Relaxed structures from a DFT study of interstitial H in amorphous Ga2O3

They can include metastable forms and reference structures, such as a clean host or a free molecule. Learned potentials proposed many of the starting structures, and made any amorphous part.

A periodic cell (72 Ga, 1 H and 108 O atoms, charge +1), relaxed in r2SCAN:
181
Lattice="12.8654 0 0 0 12.8654 0 0 0 12.8654" pbc="T T T"
O 2.212 9.514 0.02
O 12.738 12.036 0.047
Ga 10.747 6.222 0.174
O 4.994 11.193 0.19
O 6.493 7.122 0.277
Ga 5.878 4.253 0.374
O 3.4 0.944 0.539
O 12.154 9.299 0.465
Ga 6.829 11.195 0.462
O 1.806 6.275 0.607
Ga 7.012 1.348 0.769
Ga 7.995 6.392 0.885
Ga 1.938 2.043 1.02
Ga 2.247 8.007 1.028
Ga 11.332 11.192 1.032
O 2.588 3.833 1.098
O 9.778 10.072 1.115
Ga 5.35 8.147 1.239
O 8.375 2.365 1.449
Ga 4.333 12.44 1.386
O 12.79 4.145 1.457
Ga 11.437 1.459 1.732
O 10.538 12.729 1.827
O 5.847 0.559 2
O 0.413 1.434 2.01
O 11.051 6.284 1.958
O 3.746 7.768 2.037
Ga 1.491 5.188 2.088
O 5.5 4.088 2.188
O 6.103 9.491 2.205
O 7.633 11.488 2.164
Ga 12.283 8.928 2.317
O 8.393 5.579 2.479
Ga 8.492 9.894 2.521
O 1.163 8.362 2.57
O 10.698 2.857 2.686
O 8.438 8.072 2.692
O 12.243 10.779 2.697
Ga 11.608 4.631 2.836
O 3.808 11.497 2.876
O 2.716 2.212 3.027
Ga 3.829 3.713 2.961
O 5.912 6.725 3.07
Ga 6.829 4.951 3.298
O 3.042 5.383 3.257
Ga 9.96 6.882 3.404
Ga 9.033 2.513 3.543
Ga 9.851 12.356 3.534
Ga 6.785 12.741 3.486
O 0.353 5.396 3.592
Ga 1.098 1.718 3.711
Ga 4.154 6.901 3.683
O 11.225 8.337 3.702
O 8.492 0.687 3.803
Ga 5.302 9.916 3.803
O 7.413 3.282 3.924
O 9.423 10.62 3.999
Ga 2.006 8.889 4.136
O 10.533 5.229 4.223
Ga 7.351 7.455 4.179
O 1.212 0.025 4.328
Ga 12.709 11.547 4.344
Ga 2.742 11.894 4.26
O 3.854 8.87 4.37
O 11.338 0.108 4.465
O 6.095 11.381 4.616
O 1.519 10.529 4.711
O 5.795 0.93 4.814
O 4.548 3.632 4.768
O 12.85 2.543 4.89
O 7.105 5.768 5.033
O 6.46 8.827 4.98
Ga 6.124 2.656 5.09
O 9.183 7.65 5.051
Ga 10.354 9.378 5.074
O 9.952 2.758 5.314
Ga 0.67 6.112 5.265
O 1.715 7.606 5.408
O 4.157 6.513 5.549
Ga 11.341 1.593 5.614
O 11.81 10.512 5.66
Ga 10.656 4.567 5.922
Ga 3.684 4.784 5.939
O 3.592 12.12 5.89
O 1.794 4.694 5.964
Ga 5.442 12.43 6.062
O 12.066 6.27 6.366
Ga 0.738 3.293 6.452
O 6.822 3.288 6.627
Ga 7.6 4.984 6.61
Ga 3.252 7.729 6.677
Ga 6.38 8.816 6.778
O 9.64 9.386 6.845
O 9.351 5.453 6.853
Ga 9.27 7.366 6.931
H 9.155 10.93 6.885
O 11.867 3.604 7.022
O 1.525 1.814 7.165
Ga 2.541 11.329 7.202
O 8.842 11.846 7.171
O 11.603 0.719 7.284
O 2.913 9.505 7.323
Ga 12.452 10.443 7.379
O 7.523 7.604 7.528
O 5.966 10.424 7.54
O 6.308 0.086 7.569
O 4.194 4.572 7.68
O 0.827 11.803 7.676
O 4.963 8.037 7.795
O 0.182 8.775 7.821
O 2.37 6.895 8.136
Ga 12.154 7.042 8.096
Ga 10.211 12.709 8.093
O 4.662 2.045 8.239
Ga 5.798 3.591 8.195
Ga 2.903 2.337 8.321
O 6.816 5.184 8.278
Ga 7.316 11.519 8.341
Ga 0.324 0.814 8.542
O 10.393 7.584 8.468
O 3.671 11.673 8.623
Ga 4.372 9.821 8.736
O 11.01 10.934 8.662
Ga 6.15 6.808 8.786
Ga 9.834 9.32 8.843
Ga 11.621 3.805 8.907
Ga 1.692 8.453 9.023
O 2.137 3.839 9.058
O 12.395 5.484 9.126
O 9.874 3.836 9.246
Ga 3.152 5.477 9.163
Ga 5.961 0.932 9.251
O 8.177 10.008 9.287
O 9.52 0.822 9.421
O 6.917 2.549 9.362
O 12.705 2.432 9.504
O 2.072 1.086 9.555
Ga 8.749 2.553 9.682
O 4.776 6.09 9.889
O 7.23 12.509 9.928
O 3.027 9.216 9.978
O 0.336 7.728 10.07
Ga 3.186 12.582 10.121
O 12.425 12.813 10.146
O 6.723 7.627 10.389
O 5.307 10.217 10.353
Ga 11.419 11.258 10.521
O 4.678 0.682 10.649
Ga 1.424 2.887 10.591
Ga 6.935 9.438 10.569
Ga 0.408 5.95 10.736
O 2.275 5.874 10.834
O 10.438 9.218 10.875
O 0.037 10.198 10.867
Ga 8.674 0.126 11.131
O 3.172 3.229 11.422
O 8.69 2.087 11.5
O 0.35 4.217 11.469
Ga 5.336 6.881 11.529
Ga 12.179 8.557 11.471
O 2.682 11.548 11.512
O 10.133 11.917 11.628
Ga 3.837 9.945 11.675
Ga 12.501 0.706 11.821
Ga 4.249 1.867 11.977
O 12.099 6.768 12.014
O 1.083 1.785 12.167
O 7.625 9.844 12.247
Ga 1.123 10.821 12.225
Ga 2.859 4.941 12.355
O 4.492 8.34 12.369
Ga 9.36 9.182 12.421
O 4.654 5.382 12.517
O 7.503 12.777 12.613
O 5.828 2.482 12.691
Ga 12.091 3.588 12.717
O 10.414 4.424 12.676
O 11.362 1.865 12.764
Ga 8.898 3.351 12.828
O 7.618 4.723 12.813
O 9.299 7.327 12.79

A periodic cell (72 Ga, 1 H and 108 O atoms, charge +1), relaxed in HSE06:
181
Lattice="12.8654 0 0 0 12.8654 0 0 0 12.8654" pbc="T T T"
O 2.213 9.518 0.022
O 12.746 12.039 0.05
Ga 10.716 6.22 0.176
O 4.999 11.203 0.185
O 6.467 7.119 0.288
Ga 5.868 4.247 0.389
O 3.4 0.948 0.538
O 12.169 9.295 0.489
Ga 6.83 11.197 0.458
O 1.795 6.282 0.606
Ga 7.009 1.341 0.762
Ga 7.973 6.403 0.888
Ga 1.938 2.05 1.009
Ga 2.236 8.012 1.032
O 2.57 3.839 1.095
O 9.8 10.087 1.1
Ga 11.366 11.187 1.056
Ga 5.326 8.166 1.225
O 8.367 2.361 1.435
O 12.772 4.153 1.442
Ga 4.332 12.44 1.381
Ga 11.443 1.47 1.722
O 10.576 12.727 1.848
O 5.858 0.541 1.991
O 0.415 1.455 2.005
O 11.027 6.279 1.956
O 3.739 7.742 2.019
Ga 1.485 5.186 2.076
O 5.493 4.094 2.202
O 6.067 9.495 2.197
O 7.632 11.466 2.161
Ga 12.29 8.922 2.334
O 8.376 5.617 2.49
Ga 8.54 9.906 2.515
O 1.168 8.367 2.585
O 10.694 2.852 2.686
O 8.433 8.099 2.704
O 12.255 10.768 2.718
Ga 11.6 4.638 2.823
O 3.789 11.517 2.865
O 2.709 2.229 3.027
Ga 3.824 3.72 2.978
O 5.906 6.725 3.086
Ga 6.826 4.964 3.306
O 3.034 5.384 3.253
Ga 9.947 6.877 3.405
Ga 9.035 2.506 3.542
Ga 9.873 12.363 3.545
Ga 6.793 12.73 3.476
O 0.351 5.387 3.578
Ga 1.101 1.713 3.704
Ga 4.149 6.902 3.676
O 11.21 8.334 3.695
O 8.502 0.68 3.784
Ga 5.308 9.905 3.804
O 7.426 3.295 3.919
O 9.449 10.628 3.998
Ga 2.01 8.889 4.15
O 10.529 5.22 4.215
Ga 7.344 7.466 4.173
O 1.209 0.017 4.305
O 3.855 8.86 4.34
Ga 2.742 11.898 4.255
Ga 12.718 11.531 4.365
O 11.342 0.079 4.505
O 6.073 11.39 4.606
O 1.534 10.531 4.717
O 5.822 0.943 4.803
O 4.547 3.634 4.776
O 12.859 2.52 4.901
O 7.104 5.78 5.036
O 6.459 8.831 4.988
Ga 6.133 2.669 5.079
O 9.183 7.651 5.05
Ga 10.357 9.373 5.078
Ga 0.684 6.102 5.245
O 9.964 2.741 5.313
O 1.707 7.607 5.416
O 4.132 6.515 5.547
Ga 11.351 1.579 5.62
O 11.84 10.467 5.674
Ga 10.64 4.548 5.908
Ga 3.684 4.786 5.946
O 3.587 12.136 5.885
O 1.794 4.685 5.957
Ga 5.432 12.457 6.039
O 12.072 6.273 6.327
Ga 0.738 3.289 6.451
O 6.82 3.306 6.614
Ga 7.592 5.003 6.614
Ga 3.246 7.722 6.694
O 9.349 5.45 6.839
Ga 6.376 8.799 6.784
O 9.639 9.387 6.843
Ga 9.261 7.367 6.924
H 9.157 10.924 6.9
O 11.874 3.631 7.019
O 1.526 1.818 7.17
Ga 2.55 11.32 7.195
O 8.848 11.834 7.191
O 11.605 0.721 7.295
O 2.944 9.505 7.299
Ga 12.467 10.416 7.398
O 7.521 7.591 7.524
O 6.292 0.063 7.559
O 5.98 10.394 7.566
O 4.198 4.575 7.68
O 0.834 11.78 7.67
O 4.966 8.02 7.798
O 0.18 8.746 7.888
Ga 12.14 7.029 8.034
Ga 10.216 12.706 8.1
O 4.664 2.048 8.227
Ga 5.8 3.59 8.182
O 2.378 6.891 8.157
Ga 2.904 2.318 8.329
O 6.809 5.184 8.278
Ga 7.312 11.509 8.342
O 10.398 7.589 8.444
Ga 0.324 0.825 8.546
O 3.672 11.667 8.616
Ga 4.384 9.823 8.726
O 11.017 10.926 8.662
Ga 6.143 6.802 8.796
Ga 9.837 9.318 8.845
Ga 11.641 3.838 8.906
O 2.161 3.824 9.063
O 12.411 5.532 9.119
Ga 1.703 8.421 9.072
Ga 5.966 0.935 9.232
Ga 3.158 5.463 9.173
O 6.928 2.547 9.334
O 9.901 3.839 9.267
O 8.184 10 9.295
O 9.507 0.83 9.405
O 2.07 1.07 9.548
O 12.722 2.452 9.48
Ga 8.759 2.562 9.671
O 4.773 6.088 9.898
O 7.226 12.516 9.911
O 3.043 9.231 9.963
Ga 3.194 12.576 10.111
O 12.409 12.834 10.145
O 0.425 7.76 10.206
O 6.717 7.623 10.393
O 5.314 10.21 10.351
Ga 11.415 11.271 10.519
O 4.672 0.698 10.629
Ga 1.418 2.903 10.591
Ga 6.937 9.431 10.569
O 2.269 5.83 10.839
Ga 0.402 5.967 10.758
O 10.442 9.208 10.883
O 0.017 10.221 10.89
Ga 8.663 0.134 11.116
O 3.162 3.22 11.438
O 0.301 4.215 11.438
O 8.682 2.096 11.485
Ga 5.333 6.878 11.534
Ga 12.182 8.568 11.506
O 2.689 11.543 11.5
O 10.113 11.921 11.595
Ga 3.842 9.944 11.66
Ga 12.508 0.707 11.825
Ga 4.248 1.863 11.972
O 12.05 6.764 12.008
O 1.081 1.792 12.16
O 7.626 9.843 12.246
Ga 1.134 10.826 12.221
Ga 2.865 4.938 12.362
O 4.491 8.345 12.355
Ga 9.36 9.19 12.417
O 4.655 5.37 12.514
O 7.505 12.777 12.607
O 5.818 2.48 12.701
Ga 12.069 3.598 12.708
O 10.39 4.422 12.686
O 11.368 1.867 12.761
Ga 8.876 3.352 12.819
O 7.603 4.726 12.836
O 9.279 7.338 12.808

A periodic cell (72 Ga and 108 O atoms), relaxed in r2SCAN:
180
Lattice="12.8654 0 0 0 12.8654 0 0 0 12.8654" pbc="T T T"
O 7.62 4.766 0.012
O 2.205 9.512 0.009
O 12.755 12.042 0.068
Ga 10.726 6.222 0.171
O 4.997 11.201 0.163
O 6.481 7.142 0.277
Ga 5.881 4.273 0.385
Ga 6.831 11.205 0.426
O 3.399 0.954 0.528
O 12.146 9.296 0.471
O 1.787 6.27 0.606
Ga 7.016 1.355 0.751
Ga 1.928 2.041 1.013
Ga 7.979 6.477 0.979
Ga 2.214 8.008 1.02
Ga 11.315 11.194 1.002
O 2.583 3.831 1.095
O 9.765 10.072 1.094
Ga 5.308 8.167 1.203
Ga 4.333 12.442 1.361
O 8.361 2.376 1.464
O 12.791 4.133 1.466
Ga 11.428 1.445 1.731
O 10.521 12.722 1.821
O 5.847 0.561 1.98
O 0.405 1.429 2.011
O 11.021 6.261 1.961
O 3.722 7.746 2.013
Ga 1.487 5.186 2.092
O 7.61 11.47 2.141
O 5.489 4.07 2.195
O 6.062 9.488 2.184
Ga 12.255 8.933 2.32
O 8.378 5.574 2.536
Ga 8.478 9.878 2.49
O 8.391 8.053 2.616
O 1.137 8.358 2.565
O 10.69 2.846 2.684
O 12.218 10.781 2.69
Ga 11.609 4.62 2.839
O 3.781 11.511 2.84
O 2.701 2.209 3.024
Ga 3.82 3.7 2.969
O 5.897 6.704 3.061
Ga 6.802 4.92 3.323
O 3.038 5.373 3.256
Ga 9.939 6.848 3.418
Ga 9.011 2.489 3.517
Ga 9.841 12.338 3.536
Ga 6.768 12.728 3.473
O 0.347 5.408 3.595
Ga 1.083 1.721 3.712
Ga 4.144 6.898 3.671
O 11.191 8.329 3.701
O 8.478 0.668 3.775
Ga 5.301 9.887 3.796
O 7.401 3.258 3.946
O 9.411 10.598 3.964
Ga 1.991 8.882 4.127
O 10.553 5.203 4.237
Ga 7.333 7.419 4.174
Ga 2.744 11.903 4.241
O 1.21 0.033 4.335
O 3.84 8.853 4.342
Ga 12.713 11.552 4.326
O 11.337 0.108 4.437
O 6.07 11.366 4.588
O 1.523 10.534 4.672
O 5.785 0.905 4.814
O 4.53 3.612 4.779
O 12.832 2.541 4.894
O 9.102 7.569 4.993
O 6.447 8.806 4.961
Ga 6.109 2.626 5.115
O 7.013 5.735 5.053
Ga 10.366 9.412 5.064
O 9.938 2.719 5.311
Ga 0.637 6.125 5.282
O 1.699 7.611 5.407
O 4.136 6.512 5.542
Ga 11.333 1.559 5.617
O 11.83 10.525 5.636
Ga 10.612 4.494 5.913
Ga 3.67 4.784 5.939
O 3.582 12.115 5.875
O 1.774 4.7 5.965
Ga 5.441 12.384 6.07
O 12.044 6.306 6.386
Ga 0.722 3.296 6.453
O 6.796 3.276 6.647
Ga 7.561 4.98 6.616
Ga 3.251 7.74 6.67
O 9.328 5.41 6.837
Ga 6.413 8.842 6.765
O 9.797 9.177 6.799
Ga 9.304 7.315 6.91
O 11.856 3.616 7.03
O 8.831 11.964 7.117
O 1.517 1.824 7.168
Ga 2.519 11.337 7.187
O 11.593 0.733 7.296
O 2.921 9.519 7.29
Ga 12.414 10.453 7.377
O 7.533 7.589 7.49
O 5.98 10.466 7.479
O 6.242 0.111 7.577
O 4.183 4.579 7.678
O 0.81 11.808 7.661
O 4.978 8.066 7.78
O 0.167 8.787 7.833
Ga 10.112 12.753 8.035
O 2.377 6.911 8.135
Ga 12.114 7.058 8.124
Ga 5.789 3.588 8.223
Ga 7.423 11.58 8.224
O 4.647 2.072 8.308
Ga 2.888 2.351 8.328
O 6.805 5.184 8.294
Ga 0.293 0.808 8.548
O 10.354 7.53 8.562
O 3.65 11.685 8.607
Ga 9.825 9.327 8.734
Ga 4.381 9.846 8.698
O 11.001 10.909 8.651
Ga 6.155 6.828 8.77
Ga 11.614 3.815 8.917
Ga 1.675 8.462 9.018
O 2.121 3.853 9.064
O 12.401 5.486 9.134
Ga 3.148 5.487 9.161
O 8.179 9.998 9.216
Ga 5.98 0.913 9.265
O 9.869 3.86 9.267
O 6.929 2.543 9.374
O 9.615 0.866 9.49
O 12.693 2.434 9.514
O 2.065 1.096 9.56
Ga 8.762 2.559 9.709
O 4.777 6.106 9.878
O 3.024 9.232 9.945
O 7.285 12.508 9.892
O 0.339 7.731 10.084
Ga 3.186 12.592 10.113
O 12.449 12.788 10.148
O 5.303 10.227 10.322
O 6.722 7.652 10.37
Ga 6.95 9.474 10.508
Ga 11.401 11.237 10.491
Ga 1.413 2.883 10.593
O 4.691 0.663 10.666
Ga 0.405 5.954 10.745
O 2.277 5.881 10.837
O 10.444 9.244 10.893
O 0.037 10.198 10.871
Ga 8.707 0.137 11.118
O 3.168 3.229 11.419
O 8.671 2.116 11.533
O 0.357 4.222 11.485
Ga 5.349 6.892 11.513
Ga 12.163 8.563 11.473
O 2.682 11.549 11.5
Ga 3.83 9.945 11.634
O 10.182 11.948 11.657
Ga 12.481 0.688 11.816
Ga 4.256 1.875 11.969
O 12.085 6.769 12.019
O 1.065 1.783 12.168
O 7.623 9.86 12.204
Ga 1.121 10.828 12.218
O 4.477 8.344 12.336
Ga 2.857 4.942 12.353
Ga 9.35 9.178 12.402
O 4.655 5.388 12.51
O 7.517 12.788 12.595
O 5.83 2.501 12.687
Ga 12.091 3.579 12.72
O 10.418 4.422 12.679
O 11.357 1.86 12.767
Ga 8.883 3.385 12.85
O 9.282 7.33 12.798

A periodic cell (72 Ga and 108 O atoms), relaxed in HSE06:
180
Lattice="12.8654 0 0 0 12.8654 0 0 0 12.8654" pbc="T T T"
O 2.21 9.52 0.017
O 7.609 4.778 0.051
O 12.761 12.042 0.071
Ga 10.694 6.219 0.175
O 5.004 11.213 0.154
O 6.456 7.143 0.292
Ga 5.875 4.275 0.405
Ga 6.835 11.211 0.414
O 3.399 0.964 0.521
O 12.17 9.29 0.507
O 1.778 6.279 0.606
Ga 7.012 1.352 0.738
Ga 1.924 2.048 0.992
Ga 7.959 6.512 1.005
Ga 2.205 8.015 1.026
Ga 11.362 11.18 1.039
O 2.563 3.836 1.09
O 9.793 10.088 1.086
Ga 5.283 8.188 1.193
Ga 4.329 12.445 1.35
O 8.354 2.372 1.453
O 12.776 4.136 1.451
Ga 11.437 1.45 1.718
O 10.565 12.714 1.842
O 5.858 0.543 1.964
O 0.41 1.448 2.003
O 10.998 6.247 1.964
O 3.715 7.722 2
Ga 1.483 5.185 2.079
O 7.61 11.447 2.132
O 5.482 4.072 2.212
O 6.023 9.496 2.181
Ga 12.268 8.917 2.345
Ga 8.521 9.887 2.48
O 8.363 5.611 2.56
O 8.375 8.077 2.614
O 1.147 8.358 2.588
O 10.687 2.833 2.682
O 12.234 10.761 2.721
Ga 11.608 4.617 2.829
O 3.748 11.544 2.82
O 2.695 2.225 3.026
Ga 3.815 3.704 2.99
O 5.892 6.702 3.074
Ga 6.796 4.929 3.334
O 3.032 5.371 3.251
Ga 9.928 6.822 3.425
Ga 9.005 2.473 3.494
Ga 9.86 12.34 3.541
Ga 6.773 12.713 3.454
O 0.349 5.401 3.582
Ga 1.085 1.717 3.703
Ga 4.139 6.895 3.666
O 11.174 8.318 3.697
O 8.484 0.654 3.751
Ga 5.318 9.868 3.81
O 7.417 3.269 3.943
O 9.435 10.601 3.96
Ga 2.003 8.886 4.145
O 10.559 5.179 4.236
Ga 7.327 7.421 4.168
Ga 2.742 11.914 4.235
O 1.203 0.028 4.317
O 3.847 8.842 4.318
Ga 12.727 11.534 4.353
O 11.34 0.068 4.477
O 6.044 11.377 4.579
O 1.543 10.538 4.684
O 5.809 0.922 4.79
O 4.528 3.613 4.79
O 12.836 2.518 4.9
O 9.09 7.537 4.98
O 6.456 8.807 4.974
Ga 6.119 2.642 5.102
O 6.992 5.739 5.061
Ga 10.384 9.413 5.058
O 9.942 2.682 5.306
Ga 0.65 6.12 5.264
O 1.699 7.614 5.417
O 4.111 6.512 5.54
Ga 11.345 1.536 5.616
O 11.865 10.477 5.657
Ga 10.574 4.442 5.895
Ga 3.666 4.786 5.948
O 3.575 12.144 5.867
O 1.771 4.691 5.958
Ga 5.427 12.43 6.037
O 12.057 6.332 6.348
Ga 0.714 3.295 6.45
O 6.792 3.287 6.637
Ga 7.545 4.995 6.622
Ga 3.25 7.734 6.69
O 9.321 5.394 6.819
Ga 6.415 8.816 6.777
O 9.757 9.173 6.762
Ga 9.294 7.301 6.89
O 11.858 3.65 7.026
O 8.837 11.957 7.144
O 1.51 1.831 7.173
Ga 2.538 11.331 7.18
O 11.594 0.735 7.303
O 2.973 9.527 7.261
Ga 12.445 10.431 7.403
O 7.536 7.565 7.491
O 6.002 10.425 7.519
O 6.226 0.085 7.561
O 4.184 4.583 7.682
O 0.827 11.79 7.653
O 4.986 8.039 7.785
O 0.18 8.763 7.904
Ga 10.111 12.768 8.041
Ga 12.107 7.053 8.062
Ga 5.783 3.585 8.21
O 2.388 6.911 8.16
Ga 7.415 11.57 8.223
O 4.644 2.069 8.283
Ga 2.884 2.334 8.333
O 6.795 5.179 8.298
O 10.363 7.551 8.518
Ga 0.289 0.82 8.554
O 11.012 10.889 8.643
O 3.658 11.684 8.602
Ga 9.816 9.34 8.679
Ga 4.402 9.852 8.689
Ga 6.148 6.816 8.785
Ga 11.63 3.854 8.916
O 2.141 3.839 9.07
O 12.415 5.539 9.129
Ga 1.69 8.429 9.081
Ga 5.981 0.917 9.241
Ga 3.152 5.475 9.174
O 8.193 9.993 9.227
O 6.93 2.544 9.349
O 9.89 3.875 9.287
O 9.591 0.894 9.47
O 12.702 2.457 9.488
O 2.06 1.084 9.554
Ga 8.76 2.585 9.702
O 4.774 6.1 9.894
O 3.046 9.253 9.93
O 7.277 12.518 9.873
Ga 3.192 12.591 10.102
O 12.425 12.8 10.138
O 0.428 7.763 10.226
O 5.318 10.216 10.323
O 6.718 7.644 10.377
Ga 6.96 9.462 10.509
Ga 11.387 11.227 10.49
O 4.684 0.687 10.642
Ga 1.403 2.898 10.592
O 2.269 5.839 10.844
Ga 0.396 5.97 10.77
O 10.464 9.248 10.924
O 0.025 10.222 10.897
Ga 8.695 0.152 11.095
O 3.152 3.222 11.435
O 8.653 2.137 11.521
O 0.304 4.218 11.453
Ga 5.347 6.889 11.523
Ga 12.172 8.575 11.517
O 2.694 11.548 11.49
Ga 3.842 9.949 11.621
O 10.162 11.97 11.613
Ga 12.474 0.682 11.811
Ga 4.256 1.879 11.962
O 12.04 6.765 12.022
O 1.052 1.785 12.155
O 7.63 9.861 12.205
Ga 1.137 10.836 12.215
O 4.474 8.349 12.325
Ga 2.865 4.939 12.361
Ga 9.356 9.187 12.405
O 4.656 5.38 12.513
O 7.518 12.793 12.583
O 5.821 2.507 12.697
Ga 12.067 3.585 12.711
O 10.395 4.419 12.69
O 11.358 1.859 12.761
Ga 8.859 3.395 12.845
O 9.265 7.344 12.822

A periodic cell (72 Ga, 1 H and 108 O atoms, charge +1), relaxed in r2SCAN:
181
Lattice="12.8654 0 0 0 12.8654 0 0 0 12.8654" pbc="T T T"
O 12.73 12.033 0.052
Ga 10.749 6.223 0.179
O 4.995 11.165 0.206
O 6.488 7.116 0.274
Ga 5.854 4.238 0.359
O 12.123 9.306 0.444
Ga 6.834 11.205 0.435
O 3.379 0.933 0.537
O 1.801 6.267 0.603
Ga 6.996 1.347 0.756
Ga 7.982 6.342 0.852
Ga 1.925 2.04 1.031
Ga 2.253 7.997 1.016
Ga 11.288 11.18 0.997
O 2.585 3.828 1.097
O 9.737 10.038 1.11
Ga 5.35 8.158 1.221
O 12.784 4.131 1.449
Ga 4.324 12.431 1.378
O 8.346 2.373 1.462
Ga 11.425 1.439 1.726
O 10.509 12.717 1.81
O 5.836 0.556 1.988
O 0.397 1.422 2.013
O 11.051 6.273 1.962
O 3.755 7.77 2.031
Ga 1.479 5.179 2.082
O 5.49 4.066 2.176
O 7.608 11.473 2.152
Ga 12.285 8.937 2.293
O 6.157 9.426 2.251
O 8.378 5.528 2.437
O 1.163 8.361 2.549
Ga 8.444 9.861 2.515
O 10.683 2.843 2.674
O 12.223 10.78 2.672
Ga 11.594 4.614 2.824
O 8.475 8.033 2.776
Ga 3.814 3.707 2.949
O 3.801 11.486 2.863
O 2.694 2.209 3.024
O 5.909 6.686 3.091
O 3.032 5.381 3.249
Ga 6.828 4.926 3.28
Ga 9.999 6.892 3.426
Ga 8.999 2.485 3.497
Ga 9.829 12.33 3.52
Ga 6.764 12.72 3.475
O 0.34 5.377 3.585
Ga 1.081 1.703 3.714
Ga 4.149 6.886 3.679
O 11.245 8.34 3.688
O 8.473 0.666 3.78
Ga 5.32 9.882 3.827
O 7.398 3.268 3.945
O 9.403 10.596 3.974
Ga 2.008 8.874 4.12
O 10.518 5.216 4.22
Ga 7.337 7.431 4.185
Ga 2.735 11.883 4.246
O 1.199 0.009 4.327
Ga 12.701 11.52 4.325
O 11.325 0.071 4.447
O 3.862 8.85 4.369
O 6.091 11.36 4.617
O 1.514 10.513 4.683
O 5.767 0.899 4.8
O 4.532 3.624 4.757
O 12.826 2.521 4.892
O 7.179 5.753 5.023
O 6.485 8.805 5.006
Ga 6.09 2.622 5.08
O 9.279 7.67 5.143
Ga 10.345 9.377 5.057
O 9.941 2.711 5.293
Ga 0.669 6.104 5.252
O 1.734 7.585 5.386
O 4.17 6.495 5.548
Ga 11.329 1.541 5.601
O 11.816 10.472 5.648
Ga 10.622 4.471 5.884
Ga 3.669 4.772 5.935
O 3.577 12.105 5.878
O 1.782 4.677 5.95
Ga 5.429 12.403 6.068
Ga 0.717 3.286 6.448
O 12.077 6.284 6.35
O 6.768 3.247 6.63
Ga 7.57 4.91 6.592
Ga 3.274 7.731 6.664
Ga 6.435 8.84 6.807
O 9.539 9.609 6.82
H 9.223 10.597 6.826
O 9.335 5.33 6.869
Ga 9.258 7.198 6.942
O 11.852 3.61 7.024
O 1.512 1.814 7.166
Ga 2.523 11.325 7.191
O 8.803 11.95 7.165
O 11.584 0.721 7.288
O 2.934 9.506 7.306
Ga 12.432 10.459 7.384
O 5.977 10.452 7.526
O 6.229 0.111 7.585
O 7.566 7.612 7.559
O 4.174 4.569 7.677
O 0.814 11.811 7.663
O 4.993 8.046 7.787
O 0.207 8.794 7.8
O 2.377 6.903 8.123
Ga 12.192 7.061 8.057
Ga 10.126 12.757 8.059
Ga 5.773 3.589 8.217
O 4.636 2.069 8.307
Ga 2.878 2.349 8.33
O 6.798 5.183 8.251
O 10.418 7.68 8.314
Ga 7.357 11.588 8.291
Ga 0.297 0.823 8.539
O 3.643 11.676 8.616
Ga 4.378 9.843 8.718
O 11.003 10.924 8.662
Ga 6.142 6.807 8.781
Ga 9.798 9.357 8.837
Ga 11.601 3.821 8.908
Ga 1.696 8.459 9.01
O 2.107 3.854 9.054
O 12.36 5.51 9.117
Ga 3.14 5.48 9.157
Ga 5.95 0.936 9.275
O 9.865 3.859 9.304
O 8.149 10.026 9.277
O 6.917 2.557 9.37
O 9.591 0.855 9.489
O 12.687 2.444 9.498
O 2.053 1.097 9.564
Ga 8.747 2.558 9.715
O 4.773 6.079 9.883
O 7.252 12.537 9.916
O 0.325 7.736 10.047
O 3.032 9.214 9.961
Ga 3.165 12.583 10.117
O 12.445 12.818 10.154
O 5.29 10.236 10.348
O 6.709 7.635 10.382
Ga 6.916 9.454 10.548
Ga 11.419 11.284 10.494
Ga 1.403 2.894 10.586
O 4.666 0.658 10.668
Ga 0.394 5.959 10.722
O 2.263 5.882 10.828
O 10.4 9.167 10.848
O 0.013 10.199 10.859
Ga 8.691 0.127 11.129
O 3.157 3.231 11.413
Ga 12.152 8.559 11.445
O 8.666 2.087 11.53
O 0.329 4.227 11.459
Ga 5.33 6.879 11.522
O 2.665 11.542 11.507
O 10.136 11.881 11.642
Ga 3.821 9.94 11.656
Ga 12.506 0.702 11.83
Ga 4.22 1.859 11.973
O 12.091 6.775 12.006
O 1.064 1.808 12.178
O 7.605 9.835 12.234
Ga 1.104 10.812 12.221
Ga 2.845 4.941 12.346
O 4.489 8.342 12.362
Ga 9.336 9.161 12.403
O 4.64 5.383 12.513
O 7.512 12.78 12.607
O 5.805 2.47 12.68
Ga 12.083 3.576 12.708
O 10.407 4.423 12.691
O 11.347 1.856 12.76
Ga 8.891 3.353 12.84
O 7.59 4.703 12.769
O 9.286 7.309 12.796
O 2.196 9.496 12.863
